Relaxed crystal structures

CaCu3O4 (Pm-3n), relaxed in r2SCAN+U:
{"group": "Pm-3n", "cell": {"a": 5.556}, "sites": [["Ca", "2a", 0, 0, 0], ["Cu", "6c", 0.25, 0, 0.5], ["O", "8e", 0.25, 0.25, 0.25]]}

CuMoO2 (R-3m), relaxed in r2SCAN+U:
{"group": "R-3m", "cell": {"a": 3.236, "c": 17.31}, "sites": [["Cu", "3a", 0, 0, 0], ["Mo", "3b", 0, 0, 0.5], ["O", "6c", 0, 0, 0.1064]]}

Cu2Co3O5 (P3m1), relaxed in r2SCAN+U:
{"group": "P3m1", "cell": {"a": 2.895, "c": 14.085}, "sites": [["Cu", "1a", 0, 0, 0], ["O", "1a", 0, 0, 0.1315], ["Co", "1b", "1/3", "2/3", 0.199], ["O", "1c", "2/3", "1/3", 0.2667], ["Cu", "1c", "2/3", "1/3", 0.398], ["O", "1c", "2/3", "1/3", 0.5296], ["Co", "1a", 0, 0, 0.5971], ["O", "1b", "1/3", "2/3", 0.6657], ["Co", "1b", "1/3", "2/3", 0.8039], ["O", "1a", 0, 0, 0.8681]]}

Cu3Co4O7 (P3m1), relaxed in r2SCAN+U:
{"group": "P3m1", "cell": {"a": 2.876, "c": 19.758}, "sites": [["Cu", "1a", 0, 0, 0], ["O", "1a", 0, 0, 0.0938], ["Co", "1b", "1/3", "2/3", 0.1423], ["O", "1c", "2/3", "1/3", 0.1909], ["Cu", "1c", "2/3", "1/3", 0.2846], ["O", "1c", "2/3", "1/3", 0.3785], ["Co", "1a", 0, 0, 0.427], ["O", "1b", "1/3", "2/3", 0.4756], ["Cu", "1b", "1/3", "2/3", 0.5693], ["O", "1b", "1/3", "2/3", 0.6632], ["Co", "1a", 0, 0, 0.7117], ["O", "1c", "2/3", "1/3", 0.7608], ["Co", "1c", "2/3", "1/3", 0.8594], ["O", "1a", 0, 0, 0.9059]]}

Cu3Co4O7 (P-3m1), relaxed in r2SCAN+U:
{"group": "P-3m1", "cell": {"a": 2.876, "c": 39.514}, "sites": [["Co", "2d", "1/3", "2/3", 0.8586], ["Co", "1a", 0, 0, 0], ["O", "2d", "1/3", "2/3", 0.0243], ["Cu", "2d", "1/3", "2/3", 0.0711], ["O", "2d", "1/3", "2/3", 0.1182], ["O", "2d", "1/3", "2/3", 0.8092], ["Co", "2d", "1/3", "2/3", 0.2153], ["O", "2c", 0, 0, 0.2396], ["Cu", "2c", 0, 0, 0.2865], ["O", "2c", 0, 0, 0.3334], ["Co", "2d", "1/3", "2/3", 0.6423], ["O", "2d", "1/3", "2/3", 0.3819], ["Cu", "2d", "1/3", "2/3", 0.4288], ["O", "2d", "1/3", "2/3", 0.4757], ["Co", "1b", 0, 0, 0.5]]}

Cu4MgCo5O10 (Pm), relaxed in r2SCAN+U:
{"group": "Pm", "cell": {"a": 5.016, "b": 2.891, "c": 27.744, "beta": 90.05}, "sites": [["Co", "1a", 0.3333, 0, 0.9007], ["Co", "1b", 0.8331, 0.5, 0.9007], ["Cu", "1a", -0.001, 0, 0.0003], ["Cu", "1b", 0.498, 0.5, 0.0003], ["O", "1a", -0.0009, 0, 0.067], ["O", "1b", 0.4982, 0.5, 0.0671], ["Co", "1a", 0.332, 0, 0.1015], ["Co", "1b", 0.8321, 0.5, 0.1012], ["O", "1a", 0.6659, 0, 0.1356], ["O", "1b", 0.165, 0.5, 0.1358], ["Cu", "1a", 0.6827, 0, 0.2021], ["Cu", "1b", 0.1476, 0.5, 0.2025], ["O", "1a", 0.6836, 0, 0.2686], ["O", "1b", 0.1444, 0.5, 0.2696], ["Co", "1a", -0.0046, 0, 0.3044], ["Mg", "1b", 0.4983, 0.5, 0.3002], ["O", "1a", 0.3133, 0, 0.3482], ["O", "1b", 0.8488, 0.5, 0.3468], ["Mg", "1a", 0.6637, 0, 0.3945], ["Co", "1b", 0.1666, 0.5, 0.3905], ["O", "1a", 0.0174, 0, 0.4253], ["O", "1b", 0.4787, 0.5, 0.4263], ["Cu", "1a", 0.0144, 0, 0.4923], ["Cu", "1b", 0.4794, 0.5, 0.4927], ["O", "1a", -0.0031, 0, 0.5591], ["O", "1b", 0.496, 0.5, 0.5593], ["Co", "1a", 0.3298, 0, 0.5936], ["Co", "1b", 0.8299, 0.5, 0.5934], ["O", "1a", 0.6637, 0, 0.6278], ["O", "1b", 0.1628, 0.5, 0.6279], ["Cu", "1a", 0.664, 0, 0.6946], ["Cu", "1b", 0.163, 0.5, 0.6946], ["O", "1a", 0.6638, 0, 0.7614], ["O", "1b", 0.1637, 0.5, 0.7614], ["Co", "1a", -0.003, 0, 0.7957], ["Co", "1b", 0.4971, 0.5, 0.7957], ["O", "1a", 0.3303, 0, 0.8305], ["O", "1b", 0.8303, 0.5, 0.8305], ["O", "1a", -0.001, 0, 0.9333], ["O", "1b", 0.4989, 0.5, 0.9333]]}

Cu2Co2O3 (Amm2), relaxed in r2SCAN+U:
{"group": "Amm2", "cell": {"a": 8.932, "b": 3.524, "c": 5.507}, "sites": [["Cu", "2a", 0, 0, 0], ["Cu", "2b", 0.5, 0, 0.041], ["Co", "4c", 0.2302, 0, 0.3886], ["O", "2a", 0, 0, 0.3933], ["O", "4c", 0.2933, 0, 0.0422]]}

Cu2Zn2O3 (Amm2), no spin, relaxed in r2SCAN+U:
{"group": "Amm2", "cell": {"a": 8.979, "b": 3.482, "c": 5.554}, "sites": [["Cu", "2a", 0, 0, 0], ["Cu", "2b", 0.5, 0, 0.0417], ["Zn", "4c", 0.2305, 0, 0.3866], ["O", "2a", 0, 0, 0.3771], ["O", "4c", 0.293, 0, 0.0422]]}

CuCrO2 (R-3m), relaxed in r2SCAN+U:
{"group": "R-3m", "cell": {"a": 2.969, "c": 17.187}, "sites": [["Cu", "3a", 0, 0, 0], ["Cr", "3b", 0, 0, 0.5], ["O", "6c", 0, 0, 0.1078]]}

Cu2MgO4 (Fd-3m), relaxed in r2SCAN+U:
{"group": "Fd-3m", "origin": 2, "cell": {"a": 8.297}, "sites": [["Mg", "8a", 0.125, 0.125, 0.125], ["Cu", "16d", 0.5, 0.5, 0.5], ["O", "32e", 0.2612, 0.2612, 0.2612]]}

Cu2CdO4 (Fd-3m), relaxed in r2SCAN+U:
{"group": "Fd-3m", "origin": 2, "cell": {"a": 8.575}, "sites": [["Cd", "8a", 0.125, 0.125, 0.125], ["Cu", "16d", 0.5, 0.5, 0.5], ["O", "32e", 0.2682, 0.2682, 0.2682]]}

Cu3O4 (I41/amd), relaxed in r2SCAN+U:
{"group": "I4_1/amd", "origin": 2, "cell": {"a": 6.048, "c": 7.521}, "sites": [["Cu", "4a", 0, 0.75, 0.125], ["Cu", "8d", 0, 0, 0.5], ["O", "16h", 0, 0.4631, 0.239]]}

Cu3Mg2GaO8 (P4332), relaxed in r2SCAN:
{"group": "P4_332", "cell": {"a": 8.306}, "sites": [["Cu", "12d", 0.125, 0.375, 0.875], ["Mg", "8c", -0.0007, -0.0007, -0.0007], ["Ga", "4b", 0.625, 0.625, 0.625], ["O", "8c", 0.3871, 0.3871, 0.3871], ["O", "24e", 0.1145, 0.1129, 0.3858]]}

Cu3Mg2AlO8 (P4332), relaxed in r2SCAN+U:
{"group": "P4_332", "cell": {"a": 8.243}, "sites": [["Cu", "12d", 0.125, 0.372, 0.878], ["Mg", "8c", -0.0008, -0.0008, -0.0008], ["Al", "4b", 0.625, 0.625, 0.625], ["O", "8c", 0.388, 0.388, 0.388], ["O", "24e", 0.1188, 0.1056, 0.3839]]}

Cu2Co3O5 (P3m1), relaxed in r2SCAN:
{"group": "P3m1", "cell": {"a": 2.881, "c": 13.992}, "sites": [["Cu", "1a", 0, 0, 0], ["O", "1a", 0, 0, 0.131], ["Co", "1b", "1/3", "2/3", 0.1992], ["O", "1c", "2/3", "1/3", 0.2675], ["Cu", "1c", "2/3", "1/3", 0.3986], ["O", "1c", "2/3", "1/3", 0.5297], ["Co", "1a", 0, 0, 0.5978], ["O", "1b", "1/3", "2/3", 0.6667], ["Co", "1b", "1/3", "2/3", 0.8035], ["O", "1a", 0, 0, 0.8681]]}
